Relaxed surfaces of NTi2Al2 (P-3m1)

Miller indices refer to the conventional cell with roughly a = 3.0 Å, c = 9.1 Å. A slab's termination, or an adsorbate's site, needn't be the most stable one. Unless it was free, the lattice is the bulk crystal's, which may come from another functional.

A (0001) slab (4 Al, 2 N and 4 Ti atoms), relaxed in r2SCAN:
10
Lattice="2.9558 0 0 -1.4779 2.5598 0 0 0 30.5314" pbc="T T F"
Al 0 1.707 7.332
Ti 1.478 0.853 9.561
N 0 0 10.744
Ti 0 1.707 11.929
Al 1.478 0.853 14.138
Al 0 1.707 16.394
Ti 1.478 0.853 18.602
N 0 0 19.788
Ti 0 1.707 20.971
Al 1.478 0.853 23.199

A (01-12) slab (12 Al, 6 N and 12 Ti atoms), relaxed in r2SCAN:
30
Lattice="2.9558 0 0 0 10.39 0 0 0 26.2134" pbc="T T F"
Al 0 3.875 7.346
N 0 0.064 7.405
Al 0 6.606 7.547
Ti 1.478 9.065 7.459
Ti 1.478 1.452 7.696
Al 1.478 5.039 9.527
Ti 0 10.19 9.599
N 1.478 1.285 9.735
Al 1.478 7.793 9.888
Ti 0 2.721 9.958
Ti 1.478 1.058 11.807
Al 0 6.326 11.8
N 0 2.531 11.993
Ti 1.478 3.986 12.173
Al 0 9.106 12.177
Ti 0 2.321 14.041
Al 1.478 7.59 14.036
N 1.478 3.776 14.221
Ti 0 5.249 14.406
Al 1.478 10.371 14.413
Ti 1.478 3.586 16.255
Al 0 8.904 16.325
N 0 5.021 16.478
Ti 1.478 6.506 16.615
Al 0 1.267 16.686
Ti 0 4.855 18.518
Al 1.478 10.09 18.667
N 1.478 6.243 18.808
Ti 0 7.632 18.755
Al 1.478 2.431 18.868

A (01-13) slab (12 Al, 6 N and 12 Ti atoms), relaxed in r2SCAN:
30
Lattice="2.9558 0 0 -1.4779 11.8623 0 0 0 26.2497" pbc="T T F"
Al 0 3.647 7.436
N 1.478 11.805 8.146
Ti 1.478 1.359 8.161
Ti 0 10.457 8.457
Al 1.478 8.048 8.928
Al 1.478 5.296 9.153
Ti 0 3.081 10.131
N 1.478 1.631 10.198
Ti 0 0.155 10.342
Al 0 9.732 11.065
Al 0 6.976 11.161
Ti 1.478 4.767 12.033
N 0 3.303 12.163
Ti 1.478 1.822 12.27
Al 1.478 11.473 13.074
Al 1.478 8.675 13.176
Ti 0 6.464 13.979
N 1.478 4.983 14.087
Ti 0 3.519 14.217
Al 1.478 1.31 15.088
Al 0 10.416 15.185
Ti 1.478 8.13 15.908
Ti 1.478 5.205 16.118
N 0 6.655 16.052
Al 0 2.99 17.096
Al 0 0.238 17.322
Ti 0 9.691 17.792
Ti 0 6.927 18.088
N 1.478 8.344 18.104
Al 1.478 4.639 18.814
